Relaxed structures from a DFT study of these cases:
- the reaction Zn(NH3)* + NH3(g) → Zn(NH3)2* at a top Zn atom (originally bonded to 5 F) on ZnF2(110)
- the reaction Zn(NH3)2* + 2 F* → Zn vacancy + ZnF2(NH3)2(g) at a top Zn atom (originally bonded to 5 F) on ZnF2(110)
- the reaction Zn* + 2 F* → Zn vacancy + ZnF2(g) at a top Zn atom (originally bonded to 5 F) on ZnF2(110)
- the reaction Zn* + 2 F* + 2 NH3(g) → Zn vacancy + ZnF2(NH3)2(g) at a top Zn atom (originally bonded to 5 F) on ZnF2(110)
- the vacancy left by removing a top Zn atom (originally bonded to 5 F) and 2 F on ZnF2(110)
- the etch reaction ZnF2(s) + 2 NH3(g) → ZnF2(NH3)2(g) of bulk ZnF2 (P42/mnm)
- a top Zn atom (originally bonded to 5 F) carrying 1 NH3 on ZnF2(110)
- a top Zn atom (originally bonded to 5 F) carrying 2 NH3 on ZnF2(110)

They can include metastable forms and reference structures, such as a clean host or a free molecule. Learned potentials proposed many of the starting structures, and made any amorphous part.

A slab (F96H6N2Zn48), relaxed in r2SCAN+rVV10 with the first 40 atoms held:
152
Lattice="13.2354 0 0 6.6177 12.4841 0 0 0 30" pbc="T T F"
F 0.038 0 6
F 6.654 0 6
F 6.655 3.121 6
F 13.273 3.121 6
F 6.655 6.242 6
F 13.272 6.242 6
F 6.656 9.364 6
F 13.272 9.363 6
F 4.474 1.561 6.997
F 11.092 1.561 6.997
F 4.474 4.682 6.997
F 11.091 4.682 6.997
F 4.474 7.803 6.997
F 11.091 7.803 6.997
F 11.091 10.924 6.997
F 17.709 10.924 6.997
Zn 6.56 1.561 7.133
Zn 13.178 1.561 7.133
Zn 6.56 4.682 7.133
Zn 13.178 4.682 7.133
Zn 6.56 7.803 7.133
Zn 13.178 7.803 7.133
Zn 6.56 10.924 7.133
Zn 13.178 10.924 7.133
F 2.024 1.561 7.246
F 8.642 1.561 7.245
F 8.642 4.682 7.246
F 15.259 4.682 7.246
F 8.642 7.803 7.246
F 15.259 7.803 7.245
F 8.642 10.924 7.246
F 15.259 10.924 7.246
Zn 3.267 0 7.312
Zn 9.885 0 7.311
Zn 3.267 3.121 7.311
Zn 9.884 3.121 7.311
Zn 9.884 6.242 7.312
Zn 16.502 6.242 7.311
Zn 9.884 9.363 7.312
Zn 16.502 9.363 7.311
F 6.468 -0.001 8.563
F 6.456 3.117 8.557
F 13.102 3.117 8.559
F 6.449 6.248 8.554
F 13.101 6.241 8.562
F 6.451 9.366 8.553
F 13.095 9.369 8.559
F 19.702 12.483 8.565
F 10.008 0.007 9.264
F 3.388 3.114 9.266
F 10.018 3.165 9.275
F 3.393 6.244 9.265
F 10.017 6.24 9.257
F 9.992 9.315 9.275
F 16.627 9.371 9.267
F 10.024 12.481 9.262
F 7.932 1.552 10.444
F 7.922 4.685 10.446
F 1.329 1.546 10.45
Zn 9.928 1.587 10.529
F 14.56 4.693 10.485
Zn 6.614 6.236 10.542
F 7.904 7.815 10.494
F 14.554 7.808 10.48
Zn 6.598 9.371 10.541
F 7.932 10.92 10.465
Zn 9.926 10.9 10.518
F 14.549 10.916 10.488
Zn 6.614 0.002 10.565
Zn 13.233 0.001 10.574
Zn 3.316 1.552 10.56
Zn 6.63 3.124 10.555
Zn 13.247 3.113 10.553
Zn 3.308 4.679 10.554
Zn 9.933 4.738 10.649
Zn 13.21 6.245 10.564
Zn 9.908 7.736 10.648
Zn 16.535 7.807 10.554
Zn 13.216 9.361 10.561
Zn 16.536 10.936 10.558
F 5.301 1.568 10.688
F 11.916 1.562 10.677
F 5.288 4.668 10.662
F 11.944 4.658 10.688
F 5.284 7.803 10.676
F 11.922 7.808 10.66
F 11.916 10.934 10.658
F 18.522 10.936 10.662
F 9.856 0.017 11.848
F 9.777 3.103 11.843
F 9.904 9.383 11.843
F 9.843 12.465 11.843
F 3.232 3.114 11.854
F 9.867 6.236 11.886
F 16.478 6.245 11.854
F 16.471 9.373 11.858
F 6.75 0.006 12.58
F 6.785 3.133 12.577
F 13.442 3.064 12.561
F 6.656 6.198 12.558
F 13.359 6.288 12.586
F 6.664 9.409 12.562
F 13.286 9.353 12.59
F 6.747 12.476 12.589
Zn 9.988 0.036 13.792
Zn 3.35 3.115 13.8
Zn 9.957 3.203 13.77
F 11.285 4.574 13.835
Zn 3.335 6.245 13.797
Zn 9.985 9.322 13.77
Zn 16.562 9.38 13.803
Zn 9.976 12.469 13.787
F 4.602 1.556 13.889
F 11.223 1.569 13.926
F 4.581 4.686 13.948
Zn 13.273 4.659 13.891
F 4.585 7.821 13.936
Zn 6.651 7.799 13.85
F 8.694 7.807 13.861
F 11.221 10.919 13.936
Zn 6.687 1.57 13.995
Zn 13.291 1.56 14.02
Zn 6.693 4.676 13.973
Zn 13.238 7.815 13.994
Zn 6.684 10.915 14.011
Zn 13.29 10.935 14.007
F 17.832 10.917 13.984
F 2.153 1.544 14.139
F 8.77 1.612 14.111
F 15.359 4.674 14.064
F 15.365 7.811 14.087
F 8.768 10.898 14.105
F 15.376 10.965 14.071
F 8.769 4.73 14.344
F 11.145 7.852 14.352
Zn 9.732 6.409 15.013
F 6.572 3.134 15.145
F 13.341 6.225 15.146
F 6.568 6.268 15.12
F 6.731 9.299 15.146
F 6.618 0.015 15.152
F 13.238 3.145 15.156
F 13.314 9.37 15.158
F 6.624 12.47 15.163
H 11.961 5.899 16.1
H 11.121 4.525 16.223
H 8.185 8.234 16.228
N 11.028 5.53 16.336
N 8.577 7.34 16.528
H 7.758 6.736 16.602
H 10.851 5.71 17.317
H 8.977 7.469 17.45

A slab (F96H6N2Zn48), relaxed in r2SCAN+rVV10 with the first 40 atoms held:
152
Lattice="13.2354 0 0 6.6177 12.4841 0 0 0 30" pbc="T T F"
F 0.038 0 6
F 6.654 0 6
F 6.655 3.121 6
F 13.273 3.121 6
F 6.655 6.242 6
F 13.272 6.242 6
F 6.656 9.364 6
F 13.272 9.363 6
F 4.474 1.561 6.997
F 11.092 1.561 6.997
F 4.474 4.682 6.997
F 11.091 4.682 6.997
F 4.474 7.803 6.997
F 11.091 7.803 6.997
F 11.091 10.924 6.997
F 17.709 10.924 6.997
Zn 6.56 1.561 7.133
Zn 13.178 1.561 7.133
Zn 6.56 4.682 7.133
Zn 13.178 4.682 7.133
Zn 6.56 7.803 7.133
Zn 13.178 7.803 7.133
Zn 6.56 10.924 7.133
Zn 13.178 10.924 7.133
F 2.024 1.561 7.246
F 8.642 1.561 7.245
F 8.642 4.682 7.246
F 15.259 4.682 7.246
F 8.642 7.803 7.246
F 15.259 7.803 7.245
F 8.642 10.924 7.246
F 15.259 10.924 7.246
Zn 3.267 0 7.312
Zn 9.885 0 7.311
Zn 3.267 3.121 7.311
Zn 9.884 3.121 7.311
Zn 9.884 6.242 7.312
Zn 16.502 6.242 7.311
Zn 9.884 9.363 7.312
Zn 16.502 9.363 7.311
F 6.468 0 8.563
F 13.086 0.001 8.566
F 6.454 3.117 8.557
F 13.099 3.117 8.557
F 6.45 6.246 8.556
F 13.101 6.239 8.559
F 6.45 9.367 8.554
F 13.095 9.367 8.558
F 10.009 0.008 9.263
F 3.39 3.113 9.266
F 10.019 3.166 9.275
F 3.394 6.242 9.265
F 10.021 6.242 9.257
F 9.994 9.316 9.276
F 16.631 9.37 9.266
F 10.022 12.478 9.263
F 7.934 1.554 10.446
F 7.923 4.681 10.445
F 1.326 1.551 10.457
Zn 9.928 1.588 10.527
Zn 13.243 3.114 10.549
F 14.559 4.688 10.481
Zn 6.62 6.236 10.548
F 7.907 7.815 10.486
F 14.556 7.809 10.472
Zn 6.599 9.37 10.543
F 7.934 10.923 10.463
Zn 9.927 10.897 10.526
F 14.551 10.917 10.483
Zn 6.615 0.001 10.565
Zn 13.234 0.001 10.575
Zn 3.315 1.548 10.558
Zn 6.627 3.123 10.555
Zn 3.309 4.677 10.554
Zn 9.932 4.742 10.646
Zn 13.215 6.246 10.556
Zn 9.91 7.739 10.648
Zn 16.539 7.806 10.554
Zn 13.218 9.361 10.559
Zn 16.537 10.936 10.555
F 5.301 1.566 10.688
F 11.917 1.564 10.677
F 5.29 4.67 10.67
F 11.943 4.663 10.689
F 5.287 7.799 10.679
F 11.925 7.807 10.661
F 11.917 10.932 10.659
F 18.523 10.938 10.662
F 9.854 0.02 11.845
F 9.793 3.107 11.846
F 9.907 9.378 11.85
F 9.844 12.464 11.847
F 3.231 3.11 11.852
F 9.856 6.238 11.887
F 16.467 6.242 11.851
F 16.47 9.375 11.853
F 0.128 0 12.591
F 6.751 0.001 12.579
F 6.785 3.127 12.576
F 13.416 3.08 12.567
F 6.685 6.198 12.566
F 13.372 6.288 12.576
F 6.676 9.413 12.556
F 13.301 9.352 12.587
Zn 9.973 0.034 13.789
Zn 3.364 3.105 13.796
Zn 9.973 3.199 13.77
F 11.248 4.671 13.825
Zn 3.345 6.241 13.794
Zn 9.982 9.287 13.781
Zn 16.587 9.379 13.798
Zn 9.965 12.452 13.791
F 4.594 1.534 13.892
F 11.214 1.585 13.922
F 4.587 4.679 13.927
Zn 13.277 4.676 13.874
F 4.598 7.814 13.903
Zn 6.679 7.808 13.865
F 8.702 7.818 13.921
F 11.211 10.886 13.938
Zn 6.685 1.562 13.997
Zn 13.288 1.567 14.018
Zn 6.699 4.672 13.97
Zn 13.268 7.816 13.991
Zn 6.684 10.919 14.017
Zn 13.286 10.928 14.005
F 17.831 10.938 13.969
F 2.144 1.55 14.138
F 8.765 1.601 14.109
F 15.366 4.661 14.063
F 15.383 7.814 14.091
F 8.763 10.895 14.11
F 15.375 10.95 14.071
F 11.176 7.784 14.318
F 8.776 4.68 14.37
Zn 9.965 6.245 14.986
F 6.556 3.13 15.141
F 13.16 3.169 15.146
F 13.393 6.224 15.134
F 6.522 6.259 15.124
F 6.678 9.313 15.141
F 0.004 0.001 15.164
F 6.612 0.006 15.15
F 13.3 9.364 15.16
H 7.804 6.659 16.246
H 11.411 4.38 16.256
H 12.115 5.826 16.261
N 11.21 5.365 16.415
H 8.567 8.076 16.364
N 8.72 7.075 16.46
H 10.954 5.472 17.389
H 8.934 6.891 17.432

A slab (F96H6N2Zn48), relaxed in r2SCAN+rVV10 with the first 40 atoms held:
152
Lattice="13.2354 0 0 6.6177 12.4841 0 0 0 30" pbc="T T F"
F 0.038 0 6
F 6.654 0 6
F 6.655 3.121 6
F 13.273 3.121 6
F 6.655 6.242 6
F 13.272 6.242 6
F 6.656 9.364 6
F 13.272 9.363 6
F 4.474 1.561 6.997
F 11.092 1.561 6.997
F 4.474 4.682 6.997
F 11.091 4.682 6.997
F 4.474 7.803 6.997
F 11.091 7.803 6.997
F 11.091 10.924 6.997
F 17.709 10.924 6.997
Zn 6.56 1.561 7.133
Zn 13.178 1.561 7.133
Zn 6.56 4.682 7.133
Zn 13.178 4.682 7.133
Zn 6.56 7.803 7.133
Zn 13.178 7.803 7.133
Zn 6.56 10.924 7.133
Zn 13.178 10.924 7.133
F 2.024 1.561 7.246
F 8.642 1.561 7.245
F 8.642 4.682 7.246
F 15.259 4.682 7.246
F 8.642 7.803 7.246
F 15.259 7.803 7.245
F 8.642 10.924 7.246
F 15.259 10.924 7.246
Zn 3.267 0 7.312
Zn 9.885 0 7.311
Zn 3.267 3.121 7.311
Zn 9.884 3.121 7.311
Zn 9.884 6.242 7.312
Zn 16.502 6.242 7.311
Zn 9.884 9.363 7.312
Zn 16.502 9.363 7.311
F 6.445 3.122 8.546
F 6.464 0.002 8.561
F 13.085 0.003 8.563
F 13.095 3.117 8.564
F 6.447 6.236 8.554
F 13.102 6.242 8.569
F 6.452 9.365 8.553
F 13.101 9.368 8.561
F 10.028 0.003 9.261
F 3.404 3.114 9.268
F 9.995 3.173 9.275
F 3.41 6.239 9.264
F 10.016 6.244 9.257
F 10.016 9.314 9.275
F 16.636 9.371 9.267
F 10.017 12.48 9.261
F 7.932 1.558 10.441
F 7.935 10.938 10.429
F 14.57 10.93 10.443
F 1.323 1.572 10.481
Zn 9.928 1.584 10.516
Zn 6.604 3.106 10.52
F 7.897 4.671 10.497
F 14.562 4.677 10.476
Zn 6.616 6.249 10.539
F 7.913 7.801 10.459
F 14.57 7.792 10.471
Zn 16.548 7.806 10.549
Zn 6.63 9.372 10.542
Zn 9.931 10.898 10.522
Zn 13.237 0.006 10.569
Zn 3.306 1.551 10.56
Zn 13.223 3.126 10.571
Zn 3.305 4.678 10.55
Zn 9.913 4.747 10.65
Zn 13.217 6.241 10.581
Zn 13.249 9.364 10.562
Zn 16.553 10.93 10.563
Zn 13.238 12.474 10.566
F 5.293 1.546 10.663
F 11.917 1.556 10.667
F 5.293 4.679 10.695
F 11.926 4.676 10.681
Zn 9.933 7.745 10.658
F 5.296 7.814 10.675
F 11.943 7.822 10.695
F 11.921 10.919 10.678
F 18.537 10.925 10.684
F 9.833 0.018 11.838
F 9.857 3.096 11.843
F 9.773 9.39 11.839
F 9.859 12.469 11.841
F 3.255 3.12 11.865
F 9.828 6.244 11.877
F 16.493 6.241 11.851
F 16.489 9.361 11.863
F 6.687 3.051 12.544
F 6.768 0 12.581
F 13.325 3.118 12.594
F 13.404 6.217 12.593
F 6.635 6.273 12.585
F 6.775 9.385 12.562
F 13.469 9.413 12.563
F 6.77 12.481 12.582
Zn 9.977 0.007 13.781
Zn 3.324 3.114 13.811
Zn 10.038 3.137 13.767
Zn 6.624 4.64 13.787
Zn 3.314 6.242 13.79
Zn 9.937 9.328 13.773
Zn 16.617 9.365 13.81
Zn 10.009 12.466 13.784
F 11.246 1.509 13.92
Zn 13.304 7.823 13.942
Zn 6.697 7.855 13.923
F 11.333 8.049 13.882
F 11.238 10.947 13.924
F 17.854 10.918 13.878
Zn 6.696 1.542 13.99
F 4.614 1.589 13.952
Zn 13.312 1.555 14.014
F 8.661 4.591 13.982
F 4.604 4.698 13.979
Zn 13.224 4.666 14.025
F 4.621 7.759 13.979
Zn 6.692 10.937 14.009
Zn 13.308 10.912 14.017
F 2.165 1.516 14.076
F 8.777 1.593 14.122
F 15.378 4.678 14.094
F 15.397 7.82 14.096
F 8.767 10.911 14.12
F 15.412 10.942 14.134
F 11.241 4.472 14.33
F 8.711 7.857 14.318
F 6.615 3.168 15.135
F 6.888 6.207 15.138
F 6.529 9.357 15.144
F 6.64 0.011 15.162
F 13.429 3.093 15.181
F 13.274 6.263 15.157
F 13.351 9.362 15.172
F 6.626 12.478 15.171
Zn 8.921 5.986 15.373
H 11.005 7.315 15.419
N 10.627 6.667 16.12
H 11.344 5.947 16.184
H 7.712 3.937 16.377
N 8.314 4.616 16.861
H 10.582 7.152 17.009
H 9.037 4.103 17.353
H 7.733 5.067 17.559

A slab (F96H6N2Zn48), relaxed in r2SCAN+rVV10 with the first 40 atoms held:
152
Lattice="13.2354 0 0 6.6177 12.4841 0 0 0 30" pbc="T T F"
F 0.038 0 6
F 6.654 0 6
F 6.655 3.121 6
F 13.273 3.121 6
F 6.655 6.242 6
F 13.272 6.242 6
F 6.656 9.364 6
F 13.272 9.363 6
F 4.474 1.561 6.997
F 11.092 1.561 6.997
F 4.474 4.682 6.997
F 11.091 4.682 6.997
F 4.474 7.803 6.997
F 11.091 7.803 6.997
F 11.091 10.924 6.997
F 17.709 10.924 6.997
Zn 6.56 1.561 7.133
Zn 13.178 1.561 7.133
Zn 6.56 4.682 7.133
Zn 13.178 4.682 7.133
Zn 6.56 7.803 7.133
Zn 13.178 7.803 7.133
Zn 6.56 10.924 7.133
Zn 13.178 10.924 7.133
F 2.024 1.561 7.246
F 8.642 1.561 7.245
F 8.642 4.682 7.246
F 15.259 4.682 7.246
F 8.642 7.803 7.246
F 15.259 7.803 7.245
F 8.642 10.924 7.246
F 15.259 10.924 7.246
Zn 3.267 0 7.312
Zn 9.885 0 7.311
Zn 3.267 3.121 7.311
Zn 9.884 3.121 7.311
Zn 9.884 6.242 7.312
Zn 16.502 6.242 7.311
Zn 9.884 9.363 7.312
Zn 16.502 9.363 7.311
F 13.091 6.26 8.549
F 13.071 12.469 8.536
F 6.446 3.126 8.55
F 13.094 3.116 8.555
F 6.453 6.242 8.559
F 6.444 9.366 8.556
F 13.081 9.368 8.553
F 19.698 12.474 8.561
F 10 0.016 9.266
F 3.409 3.126 9.261
F 10.003 3.175 9.295
F 10.04 6.221 9.268
F 3.388 6.25 9.266
F 10.052 9.318 9.279
F 16.614 9.373 9.267
F 10.055 12.456 9.259
F 1.332 1.541 10.409
F 7.928 1.58 10.397
F 14.568 4.671 10.422
F 7.918 7.824 10.448
F 7.949 10.909 10.438
Zn 6.621 0.029 10.489
Zn 3.308 1.558 10.535
Zn 6.617 3.137 10.542
F 7.916 4.69 10.517
Zn 13.218 6.215 10.517
F 14.553 7.818 10.483
Zn 13.235 9.361 10.534
Zn 9.94 10.894 10.546
F 14.539 10.906 10.489
Zn 16.548 10.934 10.544
F 5.29 1.572 10.63
Zn 9.926 1.604 10.569
Zn 13.235 3.098 10.559
Zn 3.309 4.685 10.555
Zn 6.632 6.259 10.553
Zn 9.926 7.742 10.621
Zn 16.545 7.807 10.551
Zn 6.615 9.366 10.559
Zn 6.627 12.473 10.565
F 11.92 1.535 10.677
F 5.288 4.702 10.685
F 11.944 4.652 10.674
F 5.283 7.812 10.665
F 11.948 10.922 10.728
F 18.53 10.92 10.682
Zn 9.934 4.718 10.769
F 11.969 7.824 10.762
F 3.216 0.004 11.823
F 16.404 12.459 11.829
F 3.233 3.122 11.851
F 9.801 3.062 11.922
F 9.859 6.295 11.886
F 16.44 6.254 11.863
F 9.903 9.377 11.863
F 16.453 9.359 11.863
F 6.783 0.123 12.476
F 13.483 3.028 12.548
F 13.473 6.183 12.508
F 6.646 3.109 12.567
F 6.649 6.306 12.584
F 6.731 9.37 12.579
F 6.813 12.43 12.568
F 13.414 9.384 12.688
F 11.31 4.568 13.701
Zn 13.283 11.071 13.708
Zn 3.322 0.039 13.77
F 11.253 1.415 13.799
Zn 3.331 3.137 13.796
Zn 16.501 6.253 13.806
Zn 13.218 7.654 13.775
Zn 16.603 9.331 13.804
Zn 10.038 9.395 13.807
F 11.28 11.052 13.793
Zn 16.539 12.448 13.781
F 4.604 1.582 13.903
Zn 10.094 3.085 13.938
F 4.562 4.708 13.94
Zn 6.632 4.701 13.853
F 17.777 10.909 13.933
Zn 13.28 1.503 14.002
Zn 6.688 1.603 14.004
Zn 13.223 4.571 13.955
F 4.528 7.75 14.011
Zn 6.797 7.805 14.001
Zn 6.688 10.89 13.997
F 8.706 1.465 14.052
F 2.15 1.58 14.142
F 8.597 4.513 14.123
F 15.335 4.695 14.131
F 15.248 7.846 14.148
F 15.283 10.833 14.125
F 8.8 10.956 14.144
F 8.786 8.02 14.211
F 11.633 8.516 14.474
F 13.132 6.223 15.083
F 6.485 9.337 15.147
F 13.223 12.427 15.07
F 13.276 3.054 15.157
F 6.461 3.151 15.178
F 6.705 6.208 15.173
H 9.886 6.959 15.185
F 6.638 12.427 15.153
H 11.227 6.097 15.588
F 10.019 3.167 15.91
N 10.294 6.362 15.913
Zn 9.092 4.83 16.039
H 7.001 3.831 16.748
H 10.423 6.947 16.73
N 7.53 4.567 17.23
H 6.951 5.401 17.203
H 7.7 4.292 18.189
